Relaxed structures: Co(0001) on HfO2(101) (tetragonal zirconia structure)

The metal film is strained to fit the substrate, and the learned potential PET-MAD placed it. DFT then relaxed the substrate's upper half and the film's two nearest planes, with the rest of the film rigid.

The substrate's slab alone (12 Hf and 24 O atoms), relaxed in r2SCAN+rVV10:
36
Lattice="0 -7.1372 0 6.2853 -3.5686 0 0 0 26.3319" pbc="T T F"
O 5.249 -9.108 5.5
O 5.249 -5.54 5.5
O 1.784 -7.182 5.749
O 1.784 -3.613 5.749
Hf 4.037 -7.074 6.448
Hf 0.816 -5.418 6.359
Hf 4.037 -3.506 6.448
Hf 0.816 -1.849 6.359
O 3.204 -8.916 7.045
O 3.204 -5.347 7.045
O 5.906 -7.262 7.266
O 5.906 -3.693 7.266
O 1.049 -5.47 8.417
O 1.049 -1.901 8.417
O 3.783 -7.137 8.719
O 3.783 -3.569 8.719
Hf 6.078 -7.137 9.303
Hf 2.936 -5.353 9.303
Hf 6.078 -3.569 9.303
Hf 2.936 -1.784 9.303
O 5.191 -8.929 9.907
O 5.194 -5.363 9.911
O 1.675 -7.245 10.183
O 1.679 -3.672 10.178
O 3.083 -5.455 11.341
O 3.081 -1.887 11.345
O 5.836 -7.146 11.559
O 5.815 -3.579 11.559
Hf 4.958 -8.891 12.149
Hf 4.956 -5.331 12.148
Hf 1.893 -7.196 12.244
Hf 1.896 -3.624 12.244
O 0.946 -5.401 12.864
O 0.945 -1.825 12.872
O 3.785 -7.258 13.067
O 3.771 -3.706 13.082

The substrate's slab alone (12 Hf and 24 O atoms), relaxed in r2SCAN+rVV10:
36
Lattice="0 -7.1372 0 6.2853 -3.5686 0 0 0 26.3319" pbc="T T F"
O 5.249 -9.108 5.5
O 5.249 -5.54 5.5
O 1.784 -7.182 5.749
O 1.784 -3.613 5.749
Hf 4.037 -7.074 6.448
Hf 0.816 -5.418 6.359
Hf 4.037 -3.506 6.448
Hf 0.816 -1.849 6.359
O 3.204 -8.916 7.045
O 3.204 -5.347 7.045
O 5.906 -7.262 7.266
O 5.906 -3.693 7.266
O 1.049 -5.47 8.417
O 1.049 -1.901 8.417
O 3.783 -7.137 8.719
O 3.783 -3.569 8.719
Hf 6.078 -7.137 9.303
Hf 2.936 -5.353 9.303
Hf 6.078 -3.569 9.303
Hf 2.936 -1.784 9.303
O 5.194 -8.926 9.901
O 5.194 -5.357 9.901
O 1.674 -7.254 10.186
O 1.674 -3.685 10.186
O 3.089 -5.475 11.343
O 3.089 -1.906 11.343
O 5.811 -7.138 11.559
O 5.811 -3.57 11.559
Hf 4.963 -8.871 12.152
Hf 1.898 -7.2 12.246
Hf 4.963 -5.303 12.152
Hf 1.898 -3.631 12.246
O 0.933 -5.398 12.861
O 0.933 -1.83 12.861
O 3.761 -7.31 13.096
O 3.761 -3.742 13.096

The strained film alone (36 Co atoms), relaxed in r2SCAN+rVV10:
36
Lattice="0 -7.1372 0 6.2853 -3.5686 0 0 0 26.3319" pbc="T T F"
Co 5.191 -9.073 15.201
Co 3.095 -7.883 15.201
Co 1 -6.693 15.201
Co 5.191 -6.694 15.201
Co 3.095 -5.504 15.201
Co 1 -4.315 15.201
Co 5.191 -4.314 15.201
Co 3.095 -3.125 15.201
Co 1 -1.935 15.201
Co 4.479 -7.883 17.158
Co 2.384 -6.693 17.158
Co 0.289 -5.504 17.158
Co 4.479 -5.504 17.158
Co 2.384 -4.315 17.158
Co 0.289 -3.125 17.158
Co 4.479 -3.125 17.158
Co 2.384 -1.935 17.158
Co 0.289 -0.746 17.158
Co 5.188 -9.077 19.238
Co 3.092 -7.888 19.238
Co 0.997 -6.698 19.238
Co 5.188 -6.698 19.238
Co 3.092 -5.509 19.238
Co 0.997 -4.319 19.238
Co 5.188 -4.319 19.238
Co 3.092 -3.13 19.238
Co 0.997 -1.94 19.238
Co 4.489 -7.888 21.241
Co 2.394 -6.698 21.241
Co 0.299 -5.509 21.241
Co 4.489 -5.509 21.241
Co 2.394 -4.319 21.241
Co 0.299 -3.13 21.241
Co 4.489 -3.13 21.241
Co 2.394 -1.94 21.241
Co 0.299 -0.751 21.241
